Relaxed crystal structures

SiS2 (Ibam), relaxed in r2SCAN:
{"group": "Ibam", "cell": {"a": 9.903, "b": 5.803, "c": 5.545}, "sites": [["Si", "4a", 0, 0, 0.25], ["S", "8j", 0.1147, 0.1996, 0]]}

GeSi2N4 (R-3), relaxed in r2SCAN:
{"group": "R-3", "cell": {"a": 13.424, "c": 8.882}, "sites": [["Ge", "18f", 0.1931, 0.98, 0.7502], ["Si", "18f", 0.194, 0.9831, 0.4163], ["Si", "18f", 0.1935, 0.9797, 0.0838], ["N", "18f", 0.2071, 0.1238, 0.7494], ["N", "18f", 0.339, 0.0013, 0.7499], ["N", "18f", 0.1177, 0.9052, 0.9247], ["N", "18f", 0.1193, 0.9086, 0.5751]]}

Ge2SiN4 (R-3), relaxed in r2SCAN:
{"group": "R-3", "cell": {"a": 13.677, "c": 9.056}, "sites": [["Si", "18f", 0.1934, 0.981, 0.75], ["Ge", "18f", 0.1927, 0.9779, 0.4173], ["Ge", "18f", 0.1932, 0.9812, 0.083], ["N", "18f", 0.2134, 0.1167, 0.7505], ["N", "18f", 0.3277, 0.9987, 0.7498], ["N", "18f", 0.1222, 0.9141, 0.9093], ["N", "18f", 0.1209, 0.9109, 0.5915]]}

Ca2SiS4 (Pnma), relaxed in r2SCAN:
{"group": "Pnma", "cell": {"a": 13.586, "b": 8.19, "c": 6.218}, "sites": [["Ca", "4a", 0, 0, 0], ["Ca", "4c", 0.273, 0.25, 0.9829], ["Si", "4c", 0.0933, 0.25, 0.4055], ["S", "4c", 0.0927, 0.25, 0.7455], ["S", "4c", 0.4469, 0.25, 0.2223], ["S", "8d", 0.167, 0.0438, 0.2688]]}

Be2SiS2Br4 (Ibam), relaxed in r2SCAN:
{"group": "Ibam", "cell": {"a": 10.543, "b": 17.247, "c": 5.551}, "sites": [["Si", "4a", 0, 0, 0.25], ["Be", "8g", 0, 0.3339, 0.25], ["S", "8j", 0.1087, 0.0666, 0], ["Br", "8j", 0.1139, 0.4035, 0], ["Br", "8j", 0.1136, 0.7356, 0]]}

Be2SiS2Cl4 (Ibam), relaxed in r2SCAN:
{"group": "Ibam", "cell": {"a": 10.039, "b": 16.595, "c": 5.383}, "sites": [["Si", "4a", 0, 0, 0.25], ["Be", "8g", 0, 0.3317, 0.25], ["S", "8j", 0.1157, 0.0699, 0], ["Cl", "8j", 0.1077, 0.3973, 0], ["Cl", "8j", 0.1082, 0.7337, 0]]}

SiSBr2 (C2/c), relaxed in HSEsol:
{"group": "I2/c", "cell": {"a": 11.004, "b": 17.204, "c": 5.569, "beta": 90.79}, "sites": [["Si", "4e", 0, 0.0002, 0.25], ["Si", "4e", 0, 0.3343, 0.25], ["S", "8f", 0.1041, 0.0656, 0.0023], ["Br", "8f", 0.1174, 0.4083, 0.0347], ["Br", "8f", 0.887, 0.2607, 0.0193]]}

SiS2 (I41/acd), relaxed in r2SCAN:
{"group": "I4_1/acd", "origin": 2, "cell": {"a": 11.227, "c": 18.105}, "sites": [["Si", "32g", 0.3748, 0.3302, 0.0606], ["S", "16d", 0.5, 0.25, 0.9867], ["S", "32g", 0.455, 0.4701, 0.124], ["S", "16e", 0.25, 0.4351, 0]]}

Be2SiS2Br4 (Fdd2), relaxed in r2SCAN:
{"group": "Fdd2", "cell": {"a": 7.251, "b": 7.203, "c": 32.935}, "sites": [["Si", "8a", 0, 0, 0.0747], ["Be", "8a", 0, 0, 0.7545], ["Be", "8a", 0, 0, 0.2543], ["S", "16b", -0.0002, 0.2486, 0.0393], ["Br", "16b", 0.2573, 0.0006, 0.9647], ["Br", "16b", 0.2398, 0.0002, 0.1154]]}

Be2SiS2Br4 (Ibam), relaxed in r2SCAN:
{"group": "Ibam", "cell": {"a": 31.553, "b": 5.757, "c": 5.551}, "sites": [["Si", "4a", 0, 0, 0.25], ["Be", "8f", 0.3353, 0, 0.25], ["S", "8j", 0.0362, 0.2, 0], ["Br", "8j", 0.3733, 0.2086, 0], ["Br", "8j", 0.2972, 0.7919, 0]]}
